Relaxed crystal structures

SmInS3 (Pmc21), relaxed in r2SCAN:
{"group": "Pmc2_1", "cell": {"a": 4.017, "b": 8.369, "c": 6.944}, "sites": [["Sm", "2a", 0, 0.1126, 0], ["In", "2b", 0.5, 0.3468, 0.4347], ["S", "2a", 0, 0.2477, 0.6102], ["S", "2b", 0.5, 0.0378, 0.2807], ["S", "2b", 0.5, 0.3679, 0.0678]]}
